Relaxed surfaces of HgBeCuAlZnTe5 (C2)

Miller indices refer to the conventional cell with roughly a = 6.1 Å, b = 29.8 Å, c = 6.1 Å, beta = 90.0°. A slab's termination, or an adsorbate's site, needn't be the most stable one. Unless it was free, the lattice is the bulk crystal's, which may come from another functional.

A (101) slab (10 Al, 10 Be, 10 Cu, 10 Hg, 50 Te and 10 Zn atoms), relaxed in r2SCAN+rVV10:
100
Lattice="8.5848 0 0 0 29.8709 0 0 0 23.3402" pbc="T T F"
Te 8.538 28.24 6.849
Te 4.553 16.5 6.99
Te 4.285 22.236 6.962
Te 0.268 10.552 7.053
Te 8.518 4.399 7.242
Te 4.285 4.528 7.188
Te 4.035 10.553 7.336
Te 8.404 16.466 7.379
Te 8.554 22.604 7.368
Te 4.241 28.475 7.457
Hg 6.554 9.412 7.852
Hg 2.349 15.266 7.892
Be 6.344 15.326 7.927
Zn 2.086 21.24 7.88
Zn 6.456 21.21 7.923
Al 6.452 27.245 7.95
Cu 2.031 27.288 7.918
Cu 6.353 3.312 7.965
Al 2.154 3.351 7.982
Be 2.054 9.334 7.954
Te 6.463 13.326 9.239
Te 2.076 7.396 9.339
Cu 8.559 11.736 9.327
Cu 4.296 17.616 9.304
Hg 8.535 29.531 9.347
Zn 8.5 5.845 9.442
Hg 4.193 23.667 9.365
Te 6.244 1.367 9.53
Zn 4.254 5.853 9.465
Te 2.23 19.231 9.498
Be 8.557 23.831 9.48
Te 1.907 25.328 9.483
Be 4.259 29.797 9.515
Te 2.247 1.339 9.592
Al 4.255 11.904 9.557
Al 8.57 17.838 9.588
Te 6.328 19.234 9.586
Te 6.561 25.273 9.614
Te 6.383 7.384 9.716
Te 2.026 13.291 9.779
Te 8.558 22.33 11.476
Te 4.271 28.259 11.468
Te 8.306 10.442 11.576
Te 4.073 16.339 11.561
Cu 2.107 2.856 11.67
Al 6.4 2.878 11.67
Te 0.018 4.366 11.651
Te 4.196 4.366 11.689
Be 6.4 8.861 11.67
Hg 2.107 8.953 11.67
Hg 6.4 14.746 11.67
Be 2.107 14.839 11.67
Zn 2.107 20.759 11.67
Zn 6.4 20.834 11.67
Al 2.107 26.758 11.67
Cu 6.4 26.811 11.67
Te 4.493 10.442 11.764
Te 0.142 16.339 11.779
Te 4.242 22.33 11.864
Te 8.529 28.259 11.872
Te 6.416 7.384 13.624
Te 2.189 13.291 13.561
Te 1.967 1.339 13.748
Te 6.238 25.273 13.726
Te 6.556 1.367 13.811
Al 8.544 11.904 13.783
Al 4.229 17.838 13.752
Te 1.984 19.231 13.843
Te 6.472 19.234 13.754
Be 8.54 29.797 13.825
Zn 4.299 5.845 13.898
Zn 8.545 5.853 13.875
Be 4.242 23.831 13.86
Te 2.308 25.328 13.857
Te 2.139 7.396 14.001
Cu 4.241 11.736 14.013
Cu 8.503 17.616 14.036
Hg 0.022 23.667 13.975
Hg 4.265 29.531 13.993
Te 6.337 13.326 14.101
Cu 6.446 3.312 15.375
Al 2.061 3.351 15.358
Be 2.16 9.334 15.386
Hg 1.865 15.266 15.448
Be 6.455 15.326 15.413
Zn 6.343 21.21 15.418
Al 6.348 27.245 15.39
Cu 2.183 27.288 15.422
Hg 6.245 9.412 15.488
Zn 2.128 21.24 15.46
Te 8.558 28.475 15.883
Te 0.18 10.553 16.004
Te 4.395 16.466 15.962
Te 4.246 22.604 15.972
Te 4.282 4.399 16.098
Te 8.514 4.528 16.153
Te 3.946 10.552 16.287
Te 8.247 16.5 16.35
Te 8.514 22.236 16.378
Te 4.262 28.24 16.492

A (010) slab (2 Al, 2 Be, 2 Cu, 2 Hg, 10 Te and 2 Zn atoms), relaxed in r2SCAN+rVV10 with the first 10 atoms held:
20
Lattice="6.0593 0 0 0 6.0814 0 0 0 29.0725" pbc="T T F"
Te 4.515 1.596 11.637
Te 1.544 4.486 11.637
Al 0 0 13.075
Cu 3.03 3.041 13.149
Te 1.657 1.406 14.57
Te 4.402 4.675 14.57
Be 3.03 0 16.038
Hg 0 3.041 16.144
Te 4.389 1.326 17.593
Te 1.67 4.756 17.593
Te 1.6 1.576 8.48
Te 4.46 4.506 8.48
Be 0 0 8.576
Zn 0 3.041 10.045
Zn 3.03 0 10.118
Cu 0 0 19.13
Al 3.03 3.041 19.055
Te 1.213 1.854 20.598
Te 4.846 4.228 20.598
Hg 3.03 0 20.872

A (150) slab (6 Al, 6 Be, 6 Cu, 6 Hg, 30 Te and 6 Zn atoms), relaxed in r2SCAN+rVV10 with the first 20 atoms held:
60
Lattice="6.0593 0 0 0.0001 21.3123 0 0 0 25.2071" pbc="T T F"
Te 4.758 2.22 11.392
Te 4.389 6.387 11.411
Be 0 0.138 11.542
Cu 0 4.434 11.508
Al 0 12.947 11.521
Zn 0 17.221 11.508
Hg 0 8.627 11.579
Te 4.402 10.896 11.602
Te 4.515 15.092 11.614
Te 4.662 19.438 11.605
Te 1.397 0.112 13.555
Hg 3.03 2.394 13.585
Be 3.03 10.87 13.635
Te 1.657 12.902 13.573
Te 1.544 17.154 13.639
Te 1.302 4.59 13.72
Al 3.03 6.582 13.66
Cu 3.03 15.064 13.704
Zn 3.03 19.348 13.682
Te 1.671 8.834 13.815
Te 4.766 19.087 6.799
Te 4.198 2.009 7.023
Te 4.479 10.848 7.053
Te 4.457 15.165 7.149
Te 4.321 6.619 7.291
Hg 5.684 4.127 7.846
Zn 5.641 13.029 7.841
Be 5.684 17.138 7.774
Cu 5.522 21.285 7.754
Al 5.592 8.749 7.951
Hg 3.292 19.444 9.098
Te 1.712 8.627 9.325
Cu 3.203 10.755 9.306
Te 1.44 17.168 9.33
Al 3.05 2.162 9.361
Be 3.016 6.515 9.35
Te 1.595 12.817 9.425
Zn 3.036 15.087 9.369
Te 1.329 0.182 9.46
Te 1.711 4.479 9.58
Te 4.473 10.717 15.633
Te 4.757 6.593 15.674
Te 4.693 2.433 15.848
Te 4.446 15.262 15.799
Al 0.053 17.357 15.822
Zn 0.132 0.198 15.9
Be 6.041 4.464 15.854
Cu 0.155 8.739 15.904
Hg 0.041 13.042 15.897
Te 4.523 19.438 15.859
Al 2.552 10.939 17.332
Be 2.656 15.23 17.332
Zn 2.584 2.295 17.357
Hg 2.554 6.659 17.366
Cu 2.537 19.335 17.389
Te 1.157 4.397 17.972
Te 1.441 17.137 18.01
Te 1.449 0.154 18.12
Te 1.238 8.974 18.245
Te 1.711 13.196 18.23

A (041) slab (6 Al, 6 Be, 6 Cu, 6 Hg, 30 Te and 6 Zn atoms), relaxed in r2SCAN+rVV10 with the first 24 atoms held:
60
Lattice="6.0814 0 0 -3.0408 19.2336 0 0 0 27.9843" pbc="T T F"
Te 1.38 0.44 11.359
Cu 0 17.713 11.444
Te -1.326 15.544 11.835
Be 0 13.48 11.911
Te -1.406 11.475 12.051
Al 0 9.27 12.396
Te 4.486 7.181 12.69
Zn 0 5.074 12.894
Te 4.69 2.846 13.188
Be 0 0.836 13.356
Te 1.661 18.033 13.38
Al 3.041 15.827 13.816
Te 1.326 13.831 13.946
Hg 3.041 11.653 14.33
Te 1.406 9.387 14.625
Cu 3.041 7.418 14.796
Te 1.596 5.309 14.997
Zn 3.041 3.119 15.208
Te 1.392 1.085 15.358
Hg 0 18.065 15.631
Cu 0 13.895 16.149
Te -1.661 15.856 16.064
Te -1.326 11.726 16.541
Be 0 9.662 16.616
Te 1.547 0.013 6.983
Te -1.416 15.202 7.219
Te -1.667 10.904 7.676
Be -0.455 17.35 7.81
Te 4.535 6.61 8.278
Al -0.482 13.075 8.318
Te 4.722 2.67 8.504
Zn -0.432 8.881 8.757
Al 0.089 0.505 9.008
Be -0.349 4.736 9.171
Te 1.353 17.712 9.293
Hg 3.045 15.566 9.58
Cu 3.199 11.201 9.949
Te 1.484 13.181 9.975
Te 1.628 9.141 10.318
Zn 3.066 6.91 10.44
Te 1.448 4.865 10.712
Hg 3.162 2.522 10.81
Te 4.762 7.61 16.694
Al 0.037 5.336 17.138
Te 4.474 3.302 17.414
Zn 0.1 1.239 17.705
Te 1.666 18.24 17.89
Te 1.678 14.171 18.066
Be 3.05 16.237 18.117
Hg 2.848 7.254 18.544
Te 1.448 9.892 18.581
Al 3.056 11.967 18.561
Cu 2.493 3.439 18.953
Zn -0.429 18.485 19.366
Te 1.132 5.473 19.523
Te 1.418 1.416 19.919
Cu -0.263 11.033 19.877
Hg -0.426 14.121 19.852
Te -1.809 16.474 20.189
Te 4.001 12.124 21

A (130) slab (8 Al, 8 Be, 8 Cu, 8 Hg, 40 Te and 8 Zn atoms), relaxed in r2SCAN+rVV10 with the first 28 atoms held:
80
Lattice="12.1187 0 0 0.0001 17.5009 0 0 0 24.6399" pbc="T T F"
Zn 0 0.301 10.715
Zn 6.059 0.301 10.715
Te 1.671 9.106 10.91
Te 7.73 9.106 10.91
Be 3.03 11.124 11.231
Be 9.089 11.124 11.231
Te 4.662 2.428 11.349
Te 10.721 2.428 11.349
Te 1.657 13.11 11.666
Te 7.717 13.11 11.666
Be 0 4.395 11.778
Be 6.059 4.395 11.778
Te 4.758 6.451 12.139
Te 10.817 6.451 12.139
Cu 3.03 15.175 12.32
Cu 9.089 15.175 12.32
Cu 0 8.57 12.791
Cu 6.059 8.57 12.791
Te 1.544 17.218 12.765
Te 7.604 17.218 12.765
Te 4.389 10.488 13.173
Te 10.448 10.488 13.173
Zn 3.03 1.835 13.342
Zn 9.089 1.835 13.342
Te 1.398 3.879 13.724
Te 7.457 3.879 13.724
Hg 0 12.619 13.881
Hg 6.06 12.619 13.881
Te 7.365 13.984 7.417
Te 1.057 14.15 7.38
Te 3.894 7.404 7.726
Te 10.018 7.506 7.767
Cu 2.792 12.651 8.083
Te 1.156 0.589 8.303
Te 7.213 0.56 8.311
Cu 5.732 6.121 8.607
Zn 8.565 15.847 8.634
Cu 11.82 6.214 8.674
Zn 2.512 15.891 8.653
Hg 5.803 8.949 9
Hg 11.717 9.314 9.128
Te 10.286 11.678 9.155
Te 4.52 11.53 9.331
Hg 2.758 2.355 9.45
Hg 8.799 2.342 9.456
Al 6.138 13.623 9.608
Al 12.044 13.542 9.696
Te 1.398 4.915 9.82
Te 7.466 4.922 9.813
Al 3.038 6.946 10.207
Al 9.128 6.951 10.181
Te 4.509 15.668 10.282
Te 10.564 15.698 10.296
Te 4.398 14.824 14.4
Te 10.451 14.847 14.426
Hg 3.097 6.114 14.497
Hg 9.148 6.109 14.47
Te 1.333 8.22 14.921
Te 7.395 8.218 14.916
Al 5.977 16.894 14.889
Al 0.093 16.773 14.965
Te 10.675 1.44 15.429
Zn 5.598 3.609 15.484
Al 3.063 10.215 15.487
Al 9.126 10.202 15.488
Te 4.357 1.359 15.579
Zn 11.748 3.836 15.567
Be 2.559 14.435 15.89
Be 8.619 14.376 15.88
Te 1.592 12.282 16.177
Te 7.64 12.251 16.188
Be 5.578 7.745 16.404
Be 11.649 7.802 16.429
Cu 8.91 0.215 16.515
Te 4.637 5.574 16.776
Te 10.634 5.67 16.844
Te 7.275 16.03 17.014
Te 1.494 16.215 16.981
Te 4.566 9.563 17.422
Te 10.635 9.62 17.437

A (111) slab (6 Al, 6 Be, 6 Cu, 6 Hg, 30 Te and 6 Zn atoms), relaxed in r2SCAN+rVV10 with the first 20 atoms held:
60
Lattice="8.5848 0 0 -2.154 15.0889 0 0 0 26.438" pbc="T T F"
Te 6.72 3.168 11.379
Te 1.927 3.153 11.481
Hg 4.324 4.589 11.635
Be 0.031 4.711 11.653
Te 2.252 9.168 12.326
Te 6.396 9.177 12.262
Al 0.031 10.595 12.498
Cu 4.324 10.668 12.509
Te 4.303 0.014 12.896
Cu 2.185 1.401 13.346
Al 6.478 1.432 13.35
Te -2.087 15.032 13.386
Te 0.031 5.871 13.812
Te 4.339 5.821 14.156
Zn 2.185 7.316 14.195
Zn 6.478 7.375 14.204
Te 4.513 11.772 14.815
Te -0.142 11.767 14.855
Be 6.478 13.224 15.044
Hg 2.185 13.328 15.059
Te 6.135 3.697 6.965
Te 2.42 3.679 7.159
Hg -0.09 4.63 7.804
Te 2.133 9.672 7.857
Te 6.49 9.793 7.924
Be 4.357 4.802 7.971
Te -0.028 0.672 8.442
Cu 0.065 10.743 8.83
Al 4.266 10.72 8.815
Te 4.355 0.456 9.02
Cu 6.435 2.068 8.984
Al 2.182 1.896 9.094
Te 4.341 6.528 9.613
Zn 6.518 8.008 9.843
Zn 2.154 8.01 9.888
Te 0.039 6.456 9.954
Hg 6.514 14.189 10.623
Te 0.181 12.436 10.667
Te 4.187 12.476 10.697
Be 2.17 13.868 10.717
Te 2.364 2.695 15.586
Te 6.263 2.622 15.703
Be 4.351 4.135 15.953
Hg -0.035 4.271 16.096
Te 2.098 8.602 16.487
Te 6.604 8.587 16.586
Al 4.35 9.941 16.706
Al 2.281 0.505 16.849
Cu 0.073 10.205 16.922
Cu 6.308 0.49 16.957
Te 6.411 14.459 17.198
Zn 2.231 6.43 17.887
Zn 6.462 6.39 17.933
Te 2.163 14.454 17.951
Te 4.335 4.98 18.247
Te 0.071 5.259 18.709
Be 2.076 12.158 18.654
Hg 6.673 12.154 18.741
Te 4.142 11.008 19.101
Te 0.318 10.853 19.426

A (11-1) slab (6 Al, 6 Be, 6 Cu, 6 Hg, 30 Te and 6 Zn atoms), relaxed in r2SCAN+rVV10 with the first 20 atoms held:
60
Lattice="8.5848 0 0 2.154 15.0889 0 0 0 26.4145" pbc="T T F"
Hg 4.261 4.589 11.379
Be 8.554 4.711 11.396
Te 1.941 6.15 11.611
Te 6.581 6.152 11.596
Al 8.554 10.595 12.242
Cu 4.261 10.668 12.252
Te 6.388 12.101 12.275
Te 2.135 12.049 12.634
Al 2.107 1.432 13.093
Cu 6.4 1.402 13.089
Te 8.495 2.891 13.05
Te 4.304 2.82 13.545
Zn 6.4 7.316 13.939
Zn 2.107 7.375 13.947
Te 4.286 8.878 14.088
Te 8.513 8.857 14.235
Be 2.107 13.224 14.788
Hg 6.4 13.328 14.803
Te 4.006 14.759 15.036
Te 8.794 14.766 14.982
Te 2.342 6.919 7.189
Te 6.159 7.051 7.197
Hg 8.498 5.749 7.627
Be 4.3 5.71 7.743
Te 2.152 12.672 7.699
Te 6.425 12.917 8.215
Te 4.21 3.43 8.458
Al 4.281 11.553 8.601
Cu 8.597 11.644 8.556
Te 8.597 3.464 9.241
Cu 2.236 2.284 9.472
Al 6.269 2.386 9.612
Zn 2.094 7.897 9.638
Zn 6.444 7.972 9.674
Te 8.592 9.489 9.839
Te 4.239 9.404 10.03
Hg 2.122 13.635 10.339
Be 6.399 13.801 10.496
Te 2.3 0.183 10.774
Te 6.21 0.162 10.826
Be 4.241 4.09 15.731
Hg 8.546 3.741 15.807
Te 2.228 5.495 15.766
Te 6.259 5.482 15.781
Al 4.231 10.044 16.498
Te 2.023 11.451 16.463
Cu 8.559 9.846 16.653
Te 6.461 11.396 16.843
Al 6.367 0.959 17.342
Cu 2.106 0.746 17.448
Te 4.173 2.377 17.399
Zn 2.028 7.218 17.665
Zn 6.413 7.245 17.667
Te 8.585 2.171 17.993
Te 4.206 8.387 18.509
Be 6.306 13.146 18.46
Hg 2.217 13.289 18.6
Te 8.527 8.249 18.656
Te 8.281 14.237 19.247
Te 4.549 14.237 19.497
